Relaxed structures from a DFT study of Al(CH3)I2 adsorbed on Mo(111)

They can include metastable forms and reference structures, such as a clean host or a free molecule. Learned potentials proposed many of the starting structures, and made any amorphous part.

A slab (AlCH3I2Mo84), relaxed in rev-vdW-DF2 with the first 42 atoms held:
91
Lattice="11.7814 0 0 -5.8907 10.203 0 0 0 27.5" pbc="T T F"
Mo 9.257 0.486 6
Mo 1.683 1.943 6
Mo 5.891 3.401 6
Mo -1.683 4.859 6
Mo 2.525 6.316 6
Mo 6.732 7.774 6
Mo -0.841 9.231 6
Mo 6.732 0.972 6.909
Mo -0.841 2.429 6.909
Mo 3.366 3.887 6.909
Mo 7.574 5.344 6.909
Mo 0 6.802 6.909
Mo 4.208 8.26 6.909
Mo -3.366 9.717 6.909
Mo 0 0 7.818
Mo 4.208 1.458 7.818
Mo 8.415 2.915 7.818
Mo 0.842 4.373 7.818
Mo 5.049 5.83 7.818
Mo -2.525 7.288 7.818
Mo 1.683 8.745 7.818
Mo 9.257 0.486 8.727
Mo 1.683 1.943 8.727
Mo 5.891 3.401 8.727
Mo -1.683 4.859 8.727
Mo 2.525 6.316 8.727
Mo 6.732 7.774 8.727
Mo -0.841 9.231 8.727
Mo 6.732 0.972 9.636
Mo -0.841 2.429 9.636
Mo 3.366 3.887 9.636
Mo 7.574 5.344 9.636
Mo 0 6.802 9.636
Mo 4.208 8.26 9.636
Mo -3.366 9.717 9.636
Mo 0 0 10.545
Mo 4.208 1.458 10.545
Mo 8.415 2.915 10.545
Mo 0.842 4.373 10.545
Mo 5.049 5.83 10.545
Mo -2.525 7.288 10.545
Mo 1.683 8.745 10.545
Mo 9.257 0.481 11.471
Mo 1.676 1.948 11.466
Mo 5.892 3.401 11.461
Mo -1.678 4.859 11.47
Mo 2.52 6.318 11.468
Mo 6.738 7.779 11.467
Mo -0.838 9.226 11.467
Mo 6.731 0.963 12.397
Mo -0.845 2.427 12.398
Mo 3.359 3.887 12.4
Mo 7.574 5.343 12.398
Mo -0.002 6.796 12.403
Mo 4.204 8.252 12.398
Mo -3.365 9.713 12.393
Mo 4.2 1.456 13.236
Mo 5.042 5.832 13.241
Mo 11.777 0.003 13.292
Mo 8.415 2.913 13.252
Mo 0.855 4.368 13.3
Mo -2.538 7.278 13.292
Mo 1.676 8.753 13.294
Mo 5.884 3.395 14.183
Mo 9.252 0.51 14.286
Mo 1.712 1.936 14.271
Mo -1.687 4.827 14.277
Mo 2.536 6.319 14.278
Mo 6.709 7.766 14.271
Mo -0.863 9.233 14.267
Mo 6.704 0.979 15.037
Mo -0.843 2.429 15.025
Mo 7.556 5.328 15.032
Mo -0.01 6.795 15.015
Mo 4.2 8.259 15.021
Mo -3.368 9.714 15.018
Mo 3.394 3.878 15.062
Mo 11.776 0.004 15.733
Mo 0.841 4.367 15.744
Mo -2.541 7.271 15.736
Mo 1.663 8.747 15.737
Mo 5.017 5.885 15.842
Mo 4.157 1.404 15.858
Mo 8.415 2.912 15.851
Al 5.956 3.372 16.839
H 8.261 1.993 18.048
C 7.755 2.986 18.019
H 8.485 3.797 18.211
I 4.354 1.565 18.579
I 5.212 5.568 18.572
H 7.079 2.973 18.89

A slab (AlCH3I2Mo84), relaxed in rev-vdW-DF2 with the first 42 atoms held:
91
Lattice="11.7814 0 0 -5.8907 10.203 0 0 0 27.5" pbc="T T F"
Mo 9.257 0.486 6
Mo 1.683 1.943 6
Mo 5.891 3.401 6
Mo -1.683 4.859 6
Mo 2.525 6.316 6
Mo 6.732 7.774 6
Mo -0.841 9.231 6
Mo 6.732 0.972 6.909
Mo -0.841 2.429 6.909
Mo 3.366 3.887 6.909
Mo 7.574 5.344 6.909
Mo 0 6.802 6.909
Mo 4.208 8.26 6.909
Mo -3.366 9.717 6.909
Mo 0 0 7.818
Mo 4.208 1.458 7.818
Mo 8.415 2.915 7.818
Mo 0.842 4.373 7.818
Mo 5.049 5.83 7.818
Mo -2.525 7.288 7.818
Mo 1.683 8.745 7.818
Mo 9.257 0.486 8.727
Mo 1.683 1.943 8.727
Mo 5.891 3.401 8.727
Mo -1.683 4.859 8.727
Mo 2.525 6.316 8.727
Mo 6.732 7.774 8.727
Mo -0.841 9.231 8.727
Mo 6.732 0.972 9.636
Mo -0.841 2.429 9.636
Mo 3.366 3.887 9.636
Mo 7.574 5.344 9.636
Mo 0 6.802 9.636
Mo 4.208 8.26 9.636
Mo -3.366 9.717 9.636
Mo 0 0 10.545
Mo 4.208 1.458 10.545
Mo 8.415 2.915 10.545
Mo 0.842 4.373 10.545
Mo 5.049 5.83 10.545
Mo -2.525 7.288 10.545
Mo 1.683 8.745 10.545
Mo 9.256 0.486 11.476
Mo 1.677 1.938 11.459
Mo 5.897 3.401 11.463
Mo -1.689 4.859 11.468
Mo 2.524 6.322 11.464
Mo 6.735 7.776 11.471
Mo -0.839 9.226 11.47
Mo 3.364 3.881 12.318
Mo 6.723 0.967 12.406
Mo -0.843 2.43 12.402
Mo 7.564 5.346 12.399
Mo 0 6.789 12.404
Mo 4.211 8.248 12.402
Mo -3.361 9.716 12.401
Mo 4.197 1.469 13.248
Mo 8.411 2.915 13.299
Mo 0.851 4.366 13.252
Mo 5.033 5.814 13.27
Mo -2.529 7.287 13.301
Mo 1.68 8.744 13.299
Mo 5.882 10.201 13.298
Mo 1.673 1.935 14.232
Mo 5.882 3.402 14.236
Mo 2.521 6.308 14.237
Mo 9.247 0.485 14.296
Mo -1.667 4.852 14.271
Mo 6.714 7.757 14.278
Mo -0.856 9.244 14.276
Mo 6.689 0.983 15.032
Mo -0.819 2.453 15.036
Mo 3.348 3.867 14.98
Mo 7.543 5.343 15.027
Mo 0.01 6.774 15.028
Mo 4.209 8.219 15.032
Mo -3.359 9.742 15.029
Mo 8.412 2.92 15.737
Mo -2.537 7.284 15.735
Mo 1.673 8.746 15.734
Mo 5.878 10.193 15.736
Mo 4.187 1.476 15.84
Mo 0.856 4.357 15.842
Mo 5.051 5.841 15.862
Al 3.526 4.094 17.518
H 5.889 5.42 18.091
H 4.518 6.62 18.079
C 4.794 5.553 18.243
I 4.368 1.804 18.675
I 1.141 4.601 18.679
H 4.639 5.389 19.323
